Relaxed crystal structures

ZnInAsTe (R3m), relaxed in rev-vdW-DF2:
{"group": "R3m", "cell": {"a": 4.344, "c": 21.312}, "sites": [["Zn", "3a", 0, 0, 0], ["In", "3a", 0, 0, 0.4876], ["As", "3a", 0, 0, 0.1148], ["Te", "3a", 0, 0, 0.6228]]}

Ga5As3Te3 (Pmm2), relaxed in rev-vdW-DF2:
{"group": "Pmm2", "cell": {"a": 4.105, "b": 12.35, "c": 5.837}, "sites": [["Ga", "1a", 0, 0, 0], ["Ga", "2g", 0, 0.3311, 0.0236], ["Ga", "2h", 0.5, 0.159, 0.4984], ["As", "1c", 0.5, 0, 0.756], ["As", "2g", 0, 0.1618, 0.2543], ["Te", "1b", 0, 0.5, 0.291], ["Te", "2h", 0.5, 0.3456, 0.729]]}

Ga5As3Te3 (Cm), relaxed in rev-vdW-DF2:
{"group": "Cm", "cell": {"a": 18.068, "b": 4.098, "c": 8.203, "beta": 103.14}, "sites": [["Ga", "2a", 0.9917, 0, 0.4958], ["Ga", "2a", 0.6721, 0, 0.8313], ["Ga", "2a", 0.6695, 0, 0.3387], ["Ga", "2a", 0.3323, 0, 0.6696], ["Ga", "2a", 0.3303, 0, 0.1611], ["As", "2a", 0.4107, 0, 0.4546], ["As", "2a", 0.751, 0, 0.6226], ["As", "2a", 0.7484, 0, 0.1265], ["Te", "2a", 0.4239, 0, 0.9627], ["Te", "2a", 0.0744, 0, 0.8117], ["Te", "2a", 0.0726, 0, 0.2597]]}

Ga5As3Te3 (Pc), relaxed in rev-vdW-DF2:
{"group": "Pc", "cell": {"a": 10.091, "b": 8.217, "c": 7.102, "beta": 89.75}, "sites": [["Ga", "2a", 0.995, 0.3713, 0], ["Ga", "2a", 0.3224, 0.872, 0.3413], ["Ga", "2a", 0.33, 0.3762, 0.3385], ["Ga", "2a", 0.6463, 0.8649, 0.6647], ["Ga", "2a", 0.6532, 0.3849, 0.6792], ["As", "2a", 0.7435, 0.3768, 0.0049], ["As", "2a", 0.4038, 0.8763, 0.6731], ["As", "2a", 0.4084, 0.3749, 0.6729], ["Te", "2a", 0.0652, 0.887, 0.3155], ["Te", "2a", 0.066, 0.34, 0.3603], ["Te", "2a", 0.7611, 0.8747, 0.0046]]}

Ga3AsTeSe2 (Cm), relaxed in rev-vdW-DF2:
{"group": "Cm", "cell": {"a": 13.345, "b": 4.017, "c": 6.893, "beta": 98.64}, "sites": [["Ga", "2a", 0, 0, 0], ["Ga", "2a", 0.2343, 0, 0.7765], ["Ga", "2a", 0.487, 0, 0.5031], ["As", "2a", 0.4242, 0, 0.8224], ["Te", "2a", 0.6865, 0, 0.5236], ["Se", "2a", 0.1798, 0, 0.0879], ["Se", "2a", 0.9172, 0, 0.3062]]}

Ga3AsTe2Se (Cm), relaxed in rev-vdW-DF2:
{"group": "Cm", "cell": {"a": 13.457, "b": 4.105, "c": 7.117, "beta": 99.26}, "sites": [["Ga", "2a", 0, 0, 0], ["Ga", "2a", 0.2348, 0, 0.7887], ["Ga", "2a", 0.4849, 0, 0.5238], ["As", "2a", 0.4241, 0, 0.8323], ["Te", "2a", 0.6833, 0, 0.5471], ["Te", "2a", 0.906, 0, 0.3096], ["Se", "2a", 0.1787, 0, 0.0891]]}

Ga3AsTeSe2 (Cm), relaxed in rev-vdW-DF2:
{"group": "Cm", "cell": {"a": 13.164, "b": 4.016, "c": 7.104, "beta": 99.26}, "sites": [["Ga", "2a", 0, 0, 0], ["Ga", "2a", 0.2339, 0, 0.777], ["Ga", "2a", 0.4957, 0, 0.5244], ["As", "2a", 0.4258, 0, 0.825], ["Se", "2a", 0.6843, 0, 0.5619], ["Te", "2a", 0.9094, 0, 0.3142], ["Se", "2a", 0.1824, 0, 0.082]]}

Bi3AsTe6 (R3m), relaxed in rev-vdW-DF2:
{"group": "R3m", "cell": {"a": 4.337, "c": 60.905}, "sites": [["Bi", "3a", 0, 0, 0], ["Bi", "3a", 0, 0, 0.1044], ["Bi", "3a", 0, 0, 0.5062], ["As", "3a", 0, 0, 0.6036], ["Te", "3a", 0, 0, 0.2021], ["Te", "3a", 0, 0, 0.2991], ["Te", "3a", 0, 0, 0.4086], ["Te", "3a", 0, 0, 0.6961], ["Te", "3a", 0, 0, 0.8053], ["Te", "3a", 0, 0, 0.9129]]}
